Relaxed structures from a DFT study of gaseous AsCl2(OtBu); name: (tert-butoxy)dichloroarsine

They can include metastable forms and fragments. An ion may have rearranged or come apart. Learned potentials proposed many of the starting structures.

The neutral form of AsCl2(OtBu) (1 As, 4 C, 2 Cl, 9 H and 1 O atoms, singlet), relaxed in ωB97X-D3(BJ):
17
pbc="F F F"
As -0.66 -2.444 1.065
Cl 0.749 -3.187 -0.438
Cl 0.791 -2.161 2.678
C -0.299 0.057 -1.588
C -0.221 0.256 -0.075
C 1.224 0.291 0.414
C -0.965 1.521 0.348
O -0.981 -0.826 0.553
H 0.164 0.914 -2.102
H 0.226 -0.858 -1.895
H -1.35 -0.014 -1.908
H 1.76 -0.635 0.167
H 1.27 0.445 1.501
H 1.744 1.128 -0.078
H -0.494 2.407 -0.105
H -2.015 1.476 0.021
H -0.942 1.631 1.442

The cation of AsCl2(OtBu) (1 As, 4 C, 2 Cl, 9 H and 1 O atoms, charge +1, doublet), relaxed in ωB97X-D3(BJ):
17
pbc="F F F"
As 1.591 1.931 0.184
Cl 0.164 3.331 0.823
Cl 2.792 2.861 -1.235
C 0.247 -1.656 -0.786
C -0.114 -0.357 -0.086
C 0.081 -0.434 1.423
C -1.48 0.176 -0.486
O 0.897 0.635 -0.649
H 1.262 -1.983 -0.519
H 0.181 -1.543 -1.877
H -0.463 -2.437 -0.475
H -0.167 0.52 1.919
H 1.109 -0.738 1.676
H -0.601 -1.19 1.838
H -1.708 1.132 0.007
H -1.545 0.304 -1.576
H -2.246 -0.553 -0.181

The anion of AsCl2(OtBu) (1 As, 4 C, 2 Cl, 9 H and 1 O atoms, charge -1, doublet), relaxed in ωB97X-D3(BJ):
17
pbc="F F F"
As -0.072 -2.338 1.265
Cl 0.839 -3.375 -0.816
Cl -0.278 -1.07 3.4
C -0.357 0.154 -1.656
C -0.182 0.158 -0.135
C 1.305 0.2 0.228
C -0.918 1.338 0.508
O -0.829 -1.032 0.349
H 0.07 1.068 -2.104
H 0.141 -0.73 -2.082
H -1.428 0.103 -1.91
H 1.835 -0.658 -0.212
H 1.437 0.181 1.321
H 1.754 1.128 -0.164
H -0.514 2.299 0.146
H -1.99 1.29 0.26
H -0.814 1.285 1.602

The neutral form of AsCl(OtBu) (1 As, 4 C, 1 Cl, 9 H and 1 O atoms, doublet), relaxed in ωB97X-D3(BJ):
16
pbc="F F F"
As -1.171 0.661 -2.506
Cl 0.754 0.124 -3.403
C -0.775 0.535 1.47
C -0.124 0.144 0.144
C -0.385 -1.328 -0.174
C 1.372 0.456 0.156
O -0.753 1.008 -0.846
H -1.856 0.328 1.444
H -0.631 1.609 1.661
H -0.327 -0.033 2.3
H 0.04 -1.961 0.62
H 0.083 -1.622 -1.126
H -1.466 -1.528 -0.231
H 1.835 0.194 -0.805
H 1.872 -0.115 0.955
H 1.532 1.529 0.34

The cation of AsCl(OtBu) (1 As, 4 C, 1 Cl, 9 H and 1 O atoms, charge +1, singlet), relaxed in ωB97X-D3(BJ):
16
pbc="F F F"
As -1.523 1.02 -1.935
Cl -0.944 1.217 -3.917
C -1.143 0.251 0.921
C 0.107 -0.067 0.115
C 0.401 -1.557 0.043
C 1.312 0.755 0.544
O -0.119 0.335 -1.333
H -2.02 -0.315 0.563
H -1.371 1.331 0.921
H -0.98 -0.041 1.968
H 0.646 -1.919 1.053
H 1.259 -1.754 -0.614
H -0.471 -2.12 -0.322
H 2.171 0.56 -0.113
H 1.589 0.471 1.571
H 1.086 1.832 0.535

The anion of AsCl(OtBu) (1 As, 4 C, 1 Cl, 9 H and 1 O atoms, charge -1, singlet), relaxed in ωB97X-D3(BJ):
16
pbc="F F F"
As -0.601 0.267 -2.727
Cl 1.005 1.89 -3.105
C -0.736 0.655 1.385
C -0.209 0.005 0.099
C -0.496 -1.502 0.119
C 1.297 0.253 -0.035
O -0.939 0.63 -0.956
H -1.824 0.501 1.466
H -0.545 1.74 1.358
H -0.249 0.23 2.28
H 0.035 -2.002 0.948
H -0.17 -1.945 -0.836
H -1.579 -1.678 0.235
H 1.663 -0.177 -0.98
H 1.844 -0.202 0.809
H 1.503 1.334 -0.061
